Relaxed surfaces of Fe2SbTe3 (Pm)

Miller indices refer to the conventional cell with roughly a = 5.4 Å, b = 3.7 Å, c = 6.3 Å, beta = 90.3°. A slab's termination, or an adsorbate's site, needn't be the most stable one. Unless it was free, the lattice is the bulk crystal's, which may come from another functional.

A (110) slab (12 Fe, 6 Sb and 18 Te atoms, net moment 3.2 μB), relaxed in RPBE with the first 12 atoms held:
36
Lattice="9.1179 0 0 0.3749 9.2303 0 0 0 21.8978" pbc="T T F"
Sb 4.037 0.821 10.284
Te 5.465 4.07 10.257
Sb 8.756 5.405 10.255
Te 1.081 8.688 10.252
Fe 7.729 3.09 10.937
Fe 3.362 7.711 10.942
Fe 3.171 3.131 10.957
Fe 7.919 7.744 10.957
Te 6.636 0.836 11.615
Te 0.881 2.148 11.639
Te 2.243 5.421 11.59
Te 5.643 6.761 11.646
Te 2.132 0.72 7.099
Te 6.882 5.335 7.088
Sb 5.339 2.042 7.21
Sb 0.968 6.663 7.211
Fe 4.624 4.408 7.952
Fe 9.061 4.445 8
Fe 9.358 9.016 7.958
Fe 4.683 9.066 8.03
Te 8.004 2.141 8.379
Te 2.269 3.448 8.42
Te 3.633 6.759 8.376
Te 7.005 8.069 8.418
Te 4.087 2.761 13.484
Sb 7.407 4.07 13.459
Te 8.829 7.388 13.508
Sb 3.05 8.696 13.456
Fe 6.389 1.724 13.892
Fe 2.029 6.339 13.896
Fe 6.474 6.454 13.948
Fe 1.72 1.839 13.96
Te 8.587 0.87 14.824
Te 0.88 4.138 14.823
Te 4.229 5.485 14.812
Te 5.637 8.768 14.809

A (110) slab (12 Fe, 6 Sb and 18 Te atoms, net moment 3.3 μB), relaxed in RPBE with the first 20 atoms held:
36
Lattice="9.1179 0 0 0.3749 9.2303 0 0 0 21.8978" pbc="T T F"
Te 8.587 0.87 5.824
Te 0.88 4.138 5.825
Te 4.229 5.485 5.836
Te 5.637 8.768 5.839
Fe 1.72 1.839 6.688
Fe 6.474 6.454 6.7
Fe 6.389 1.724 6.756
Fe 2.029 6.339 6.752
Te 8.829 7.388 7.14
Te 4.087 2.761 7.164
Sb 7.407 4.07 7.188
Sb 3.05 8.696 7.191
Te 6.636 0.836 9.033
Te 0.881 2.148 9.009
Te 5.643 6.761 9.002
Te 2.243 5.421 9.058
Fe 3.171 3.131 9.691
Fe 7.729 3.09 9.711
Fe 3.362 7.711 9.706
Fe 7.919 7.744 9.691
Sb 3.987 0.805 10.238
Te 5.479 4.025 10.242
Sb 8.719 5.415 10.243
Te 1.116 8.65 10.238
Te 7.974 2.096 12.205
Te 2.227 3.414 12.177
Te 3.604 6.714 12.207
Te 6.973 8.035 12.172
Fe 4.585 4.345 12.529
Fe 9.005 4.407 12.502
Fe 4.637 9.024 12.497
Fe 9.33 8.956 12.52
Sb 5.291 1.996 13.336
Sb 0.921 6.613 13.329
Te 2.08 0.661 13.424
Te 6.825 5.278 13.422

A (110) slab with H added as an adsorbate (12 Fe, 1 H, 6 Sb and 18 Te atoms, net moment 3.1 μB), relaxed in RPBE with the first 20 atoms held:
37
Lattice="9.1179 0 0 0.3749 9.2303 0 0 0 21.8978" pbc="T T F"
Te 2.132 0.72 5.849
Te 6.882 5.335 5.838
Sb 5.339 2.042 5.96
Sb 0.968 6.663 5.961
Fe 4.624 4.408 6.702
Fe 9.061 4.445 6.75
Fe 9.358 9.016 6.708
Fe 4.683 9.066 6.78
Te 8.004 2.141 7.129
Te 3.633 6.759 7.126
Te 2.269 3.448 7.17
Te 7.005 8.069 7.168
Sb 4.037 0.821 9.034
Te 5.465 4.07 9.007
Sb 8.756 5.405 9.005
Te 1.081 8.688 9.002
Fe 3.171 3.131 9.707
Fe 7.729 3.09 9.687
Fe 3.362 7.711 9.692
Fe 7.919 7.744 9.707
Te 6.681 0.835 10.21
Te 0.868 2.196 10.223
Te 2.285 5.443 10.195
Te 5.621 6.808 10.228
Sb 7.529 4.18 12.133
Te 8.949 7.473 12.148
Sb 3.138 8.834 12.111
Te 4.203 2.866 12.156
Fe 2.178 6.517 12.442
Fe 6.523 1.83 12.458
Fe 1.837 1.989 12.467
Fe 6.59 6.582 12.464
Te 4.352 5.608 13.342
Te 8.74 0.993 13.383
Te 1.032 4.284 13.427
Te 5.771 8.876 13.386
H 1.996 7.002 13.88

A (110) slab with H added as an adsorbate (12 Fe, 1 H, 6 Sb and 18 Te atoms, net moment 2.8 μB), relaxed in RPBE with the first 20 atoms held:
37
Lattice="9.1179 0 0 0.3749 9.2303 0 0 0 21.8978" pbc="T T F"
Te 8.587 0.87 5.824
Te 0.88 4.138 5.825
Te 4.229 5.485 5.836
Te 5.637 8.768 5.839
Fe 1.72 1.839 6.688
Fe 6.474 6.454 6.7
Fe 6.389 1.724 6.756
Fe 2.029 6.339 6.752
Te 8.829 7.388 7.14
Te 4.087 2.761 7.164
Sb 7.407 4.07 7.188
Sb 3.05 8.696 7.191
Te 6.636 0.836 9.033
Te 0.881 2.148 9.009
Te 5.643 6.761 9.002
Te 2.243 5.421 9.058
Fe 3.171 3.131 9.691
Fe 7.729 3.09 9.711
Fe 3.362 7.711 9.706
Fe 7.919 7.744 9.691
Sb 3.982 0.806 10.239
Te 5.483 4.023 10.243
Sb 8.723 5.412 10.256
Te 1.124 8.664 10.258
Te 6.951 8.036 12.148
Te 7.964 2.073 12.204
Te 2.22 3.387 12.19
Te 3.588 6.708 12.186
Fe 4.574 4.336 12.524
Fe 8.99 4.387 12.508
Fe 9.271 8.939 12.542
Fe 4.627 9.011 12.485
Sb 5.278 1.984 13.315
Sb 0.904 6.619 13.316
Te 6.816 5.275 13.418
Te 2.059 0.649 13.462
H 8.943 9.122 14.023

A (110) slab with O added as an adsorbate (12 Fe, 1 O, 6 Sb and 18 Te atoms, net moment 3.4 μB), relaxed in RPBE with the first 20 atoms held:
37
Lattice="9.1179 0 0 0.3749 9.2303 0 0 0 21.8978" pbc="T T F"
Te 2.132 0.72 5.849
Te 6.882 5.335 5.838
Sb 5.339 2.042 5.96
Sb 0.968 6.663 5.961
Fe 4.624 4.408 6.702
Fe 9.061 4.445 6.75
Fe 9.358 9.016 6.708
Fe 4.683 9.066 6.78
Te 8.004 2.141 7.129
Te 3.633 6.759 7.126
Te 2.269 3.448 7.17
Te 7.005 8.069 7.168
Sb 4.037 0.821 9.034
Te 5.465 4.07 9.007
Sb 8.756 5.405 9.005
Te 1.081 8.688 9.002
Fe 3.171 3.131 9.707
Fe 7.729 3.09 9.687
Fe 3.362 7.711 9.692
Fe 7.919 7.744 9.707
Te 6.672 0.824 10.226
Te 2.279 5.428 10.218
Te 5.6 6.796 10.251
Te 0.891 2.161 10.396
Te 4.025 2.745 12.109
Sb 7.36 4.067 12.151
Te 8.79 7.395 12.209
Sb 3.031 8.638 12.165
Fe 6.338 1.711 12.506
Fe 1.987 6.306 12.54
Fe 6.423 6.462 12.562
Fe 1.717 1.75 12.999
Te 4.197 5.466 13.441
Te 0.809 4.185 13.512
Te 5.606 8.76 13.463
Te 8.439 0.836 13.602
O 2.341 1.391 14.486

A (110) slab with O added as an adsorbate (12 Fe, 1 O, 6 Sb and 18 Te atoms, net moment 3 μB), relaxed in RPBE with the first 20 atoms held:
37
Lattice="9.1179 0 0 0.3749 9.2303 0 0 0 21.8978" pbc="T T F"
Te 8.587 0.87 5.824
Te 0.88 4.138 5.825
Te 4.229 5.485 5.836
Te 5.637 8.768 5.839
Fe 1.72 1.839 6.688
Fe 6.474 6.454 6.7
Fe 6.389 1.724 6.756
Fe 2.029 6.339 6.752
Te 8.829 7.388 7.14
Te 4.087 2.761 7.164
Sb 7.407 4.07 7.188
Sb 3.05 8.696 7.191
Te 6.636 0.836 9.033
Te 0.881 2.148 9.009
Te 5.643 6.761 9.002
Te 2.243 5.421 9.058
Fe 3.171 3.131 9.691
Fe 7.729 3.09 9.711
Fe 3.362 7.711 9.706
Fe 7.919 7.744 9.691
Sb 4.004 0.822 10.246
Te 1.123 8.653 10.243
Sb 8.712 5.418 10.251
Te 5.451 4.043 10.403
Te 2.327 3.459 12.103
Te 8.059 2.155 12.198
Te 3.67 6.805 12.196
Te 7.052 8.061 12.188
Fe 9.117 4.46 12.521
Fe 4.717 9.088 12.514
Fe 9.413 9.014 12.555
Fe 4.638 4.433 13.012
Te 2.165 0.746 13.427
Sb 5.441 1.979 13.437
Sb 1.026 6.673 13.36
Te 7.031 5.374 13.592
O 4.034 4.643 14.533

A (110) slab with O added as an adsorbate (12 Fe, 1 O, 6 Sb and 18 Te atoms, net moment 1.8 μB), relaxed in RPBE with the first 20 atoms held:
37
Lattice="9.1179 0 0 0.3749 9.2303 0 0 0 21.8978" pbc="T T F"
Te 2.132 0.72 5.849
Te 6.882 5.335 5.838
Sb 5.339 2.042 5.96
Sb 0.968 6.663 5.961
Fe 4.624 4.408 6.702
Fe 9.061 4.445 6.75
Fe 9.358 9.016 6.708
Fe 4.683 9.066 6.78
Te 8.004 2.141 7.129
Te 3.633 6.759 7.126
Te 2.269 3.448 7.17
Te 7.005 8.069 7.168
Sb 4.037 0.821 9.034
Te 5.465 4.07 9.007
Sb 8.756 5.405 9.005
Te 1.081 8.688 9.002
Fe 3.171 3.131 9.707
Fe 7.729 3.09 9.687
Fe 3.362 7.711 9.692
Fe 7.919 7.744 9.707
Te 6.673 0.823 10.213
Te 0.86 2.191 10.24
Te 2.281 5.446 10.262
Te 5.601 6.779 10.26
Te 8.764 7.377 12.14
Sb 3.164 8.878 12.111
Te 4.142 2.773 12.185
Sb 7.445 4.066 12.164
Fe 6.456 1.707 12.515
Fe 1.755 1.929 12.53
Fe 6.451 6.447 12.573
Fe 2.054 6.282 12.712
Te 8.656 0.871 13.451
Te 5.707 8.769 13.49
Te 0.868 4.074 13.614
Te 4.392 5.33 13.559
O 2.409 7.759 13.67

A (110) slab (12 Fe, 6 Sb and 18 Te atoms, net moment 2.9 μB), relaxed in RPBE with the first 20 atoms held:
36
Lattice="9.1179 0 0 0.3749 9.2303 0 0 0 21.8978" pbc="T T F"
Te 2.132 0.72 5.849
Te 6.882 5.335 5.838
Sb 5.339 2.042 5.96
Sb 0.968 6.663 5.961
Fe 4.624 4.408 6.702
Fe 9.061 4.445 6.75
Fe 9.358 9.016 6.708
Fe 4.683 9.066 6.78
Te 8.004 2.141 7.129
Te 3.633 6.759 7.126
Te 2.269 3.448 7.17
Te 7.005 8.069 7.168
Sb 4.037 0.821 9.034
Te 5.465 4.07 9.007
Sb 8.756 5.405 9.005
Te 1.081 8.688 9.002
Fe 3.171 3.131 9.707
Fe 7.729 3.09 9.687
Fe 3.362 7.711 9.692
Fe 7.919 7.744 9.707
Te 6.676 0.833 10.22
Te 0.866 2.186 10.239
Te 2.296 5.441 10.201
Te 5.611 6.801 10.243
Sb 7.46 4.144 12.136
Sb 3.102 8.771 12.138
Te 4.155 2.821 12.176
Te 8.89 7.444 12.189
Fe 6.471 1.79 12.488
Fe 1.787 1.928 12.523
Fe 2.105 6.411 12.491
Fe 6.531 6.537 12.521
Te 8.675 0.958 13.425
Te 0.969 4.217 13.414
Te 4.302 5.575 13.423
Te 5.722 8.843 13.415
